Relaxed crystal structures

Ti4N (P2/m), relaxed in r2SCAN:
{"group": "P2/m", "cell": {"a": 4.774, "b": 2.973, "c": 5.123, "beta": 90.62}, "sites": [["N", "1a", 0, 0, 0], ["Ti", "2m", 0.2698, 0, 0.3243], ["Ti", "2n", 0.7568, 0.5, 0.1629]]}
